Relaxed structures: Fm-3m MgSe(100) on P-3m1 MgO2H2(0001)

3 cells of MgSe(100) on 5 of MgO2H2(0001), with [001] along [1-100]; the film is strained by −0.9% and −4.6% in the plane and +1.9% along its normal. The learned potential PET-MAD placed the film on the substrate, for up to three pairs of terminations. DFT then relaxed up to 6 Å on each side of the interface, with the rest of the substrate held and the rest of the film rigid, and the same atoms of each slab alone.

The interface (40 H, 41 Mg, 40 O and 21 Se atoms), relaxed in r2SCAN+rVV10:
142
Lattice="0 5.4035 0 -7.7993 -2.7018 0 0 0 50.4" pbc="T T F"
H -6.228 -1.811 6.703
H -7.788 0.891 6.703
H -4.668 0.891 6.703
H -1.549 0.891 6.703
H -3.109 3.593 6.703
O -6.234 -1.805 7.657
O -7.794 0.896 7.657
O -4.675 0.896 7.657
O -1.555 0.896 7.657
O -3.115 3.598 7.657
Mg -6.235 -0.004 8.681
Mg -3.115 -0.004 8.681
Mg -7.795 2.698 8.681
Mg -4.675 2.698 8.681
Mg -1.555 2.698 8.681
O -7.793 -0.906 9.727
O -4.673 -0.906 9.727
O -6.233 1.796 9.727
O -3.113 1.796 9.727
O -1.553 4.498 9.727
H -7.797 -0.904 10.686
H -4.678 -0.904 10.686
H -6.237 1.798 10.686
H -3.118 1.798 10.686
H -1.558 4.5 10.686
H -6.239 -1.801 11.307
H -4.68 0.901 11.307
H -1.56 0.901 11.307
H -3.12 3.602 11.307
H 0 3.602 11.307
O -6.239 -1.801 12.272
O -4.68 0.901 12.272
O -1.56 0.901 12.272
O -3.12 3.602 12.272
O 0 3.602 12.272
Mg -6.239 0 13.31
Mg -3.12 0 13.31
Mg 0 0 13.31
Mg -4.68 2.702 13.31
Mg -1.56 2.702 13.31
O -4.68 -0.901 14.348
O -6.239 1.801 14.348
O -3.12 1.801 14.348
O 0 1.801 14.348
O -1.56 4.503 14.348
H -4.68 -0.901 15.312
H -6.239 1.801 15.312
H -3.12 1.801 15.312
H 0 1.801 15.312
H -1.56 4.503 15.312
H -6.239 -1.801 15.881
H -4.68 0.901 15.881
H -1.56 0.901 15.881
H -3.12 3.602 15.881
H 0 3.602 15.881
O -6.239 -1.801 16.846
O -4.68 0.901 16.846
O -1.56 0.901 16.846
O -3.12 3.602 16.846
O 0 3.602 16.846
Mg -6.239 0 17.884
Mg -3.12 0 17.884
Mg 0 0 17.884
Mg -4.68 2.702 17.884
Mg -1.56 2.702 17.884
O -4.68 -0.901 18.921
O -6.239 1.801 18.921
O -3.12 1.801 18.921
O 0 1.801 18.921
O -1.56 4.503 18.921
H -7.787 -0.933 19.882
H -4.691 -0.887 19.882
H -6.251 1.764 19.882
H -3.119 1.841 19.882
H -1.554 4.521 19.882
H -6.211 -1.847 20.503
H -4.638 0.918 20.511
H -1.599 0.922 20.513
H -3.119 3.639 20.524
H -0.038 3.564 20.504
O -6.234 -1.814 21.463
O -4.671 0.902 21.472
O -1.57 0.904 21.473
O -3.12 3.609 21.484
O -0.009 3.591 21.464
Mg -6.24 -0.005 22.488
Mg -3.121 0.004 22.538
Mg -4.68 2.698 22.527
Mg -1.562 2.7 22.531
Mg -0.002 5.398 22.493
O -7.791 -0.901 23.538
O -4.689 -0.898 23.543
O -6.248 1.803 23.54
O -1.555 4.505 23.548
O -3.121 1.801 23.568
H -7.774 -1.09 24.477
H -4.734 -0.833 24.497
H -6.264 1.574 24.47
H -3.127 2.049 24.494
H -1.514 4.637 24.496
Se -5.837 0.408 26.855
Se -0.637 0.413 26.855
Se -3.237 3.127 26.869
Mg -3.237 0.427 27.075
Mg -5.836 3.109 27.076
Mg -0.638 3.114 27.075
Mg -5.837 0.412 29.651
Se -3.238 0.415 29.735
Mg -0.638 0.413 29.652
Se -5.839 3.115 29.734
Mg -3.238 3.117 29.653
Se -0.637 3.115 29.734
Se -5.84 0.413 32.489
Mg -3.24 0.413 32.489
Se -0.641 0.413 32.489
Mg -5.84 3.115 32.489
Se -3.24 3.115 32.489
Mg -0.641 3.115 32.489
Mg -5.84 0.413 35.266
Se -3.24 0.413 35.266
Mg -0.641 0.413 35.266
Se -5.84 3.115 35.266
Mg -3.24 3.115 35.266
Se -0.641 3.115 35.266
Se -5.84 0.413 38.042
Mg -3.24 0.413 38.042
Se -0.641 0.413 38.042
Mg -5.84 3.115 38.042
Se -3.24 3.115 38.042
Mg -0.641 3.115 38.042
Se -3.24 0.413 40.771
Se -5.84 3.114 40.771
Se -0.64 3.114 40.771
Mg -5.839 0.415 40.898
Mg -0.64 0.415 40.898
Mg -3.24 3.117 40.898
Mg -3.242 0.407 43.43
Mg -5.842 3.108 43.43
Mg -0.642 3.108 43.43
Se -5.841 0.404 43.67
Se -0.641 0.404 43.67
Se -3.241 3.106 43.67

The strained slab of Fm-3m MgSe(100) alone (21 Mg and 21 Se atoms), relaxed in r2SCAN+rVV10:
42
Lattice="0 5.4035 0 -7.7993 -2.7018 0 0 0 30.24" pbc="T T F"
Se -5.844 0.413 6.693
Se -0.644 0.413 6.693
Se -3.244 3.115 6.693
Mg -3.244 0.413 6.954
Mg -5.844 3.115 6.954
Mg -0.644 3.115 6.954
Mg -5.844 0.413 9.489
Mg -0.644 0.413 9.489
Mg -3.244 3.115 9.489
Se -3.244 0.413 9.597
Se -5.844 3.115 9.597
Se -0.644 3.115 9.597
Se -5.843 0.414 12.343
Mg -3.243 0.414 12.343
Se -0.644 0.414 12.343
Mg -5.843 3.116 12.343
Se -3.243 3.116 12.343
Mg -0.644 3.116 12.343
Mg -5.843 0.414 15.12
Se -3.243 0.414 15.12
Mg -0.644 0.414 15.12
Se -5.843 3.116 15.12
Mg -3.243 3.116 15.12
Se -0.644 3.116 15.12
Se -5.843 0.414 17.896
Mg -3.243 0.414 17.896
Se -0.644 0.414 17.896
Mg -5.843 3.116 17.896
Se -3.243 3.116 17.896
Mg -0.644 3.116 17.896
Se -3.243 0.413 20.625
Se -5.843 3.115 20.625
Se -0.643 3.115 20.625
Mg -5.843 0.416 20.753
Mg -0.643 0.416 20.753
Mg -3.243 3.118 20.753
Mg -3.245 0.407 23.284
Mg -5.845 3.109 23.284
Mg -0.645 3.109 23.284
Se -5.844 0.404 23.524
Se -0.644 0.405 23.524
Se -3.244 3.106 23.524
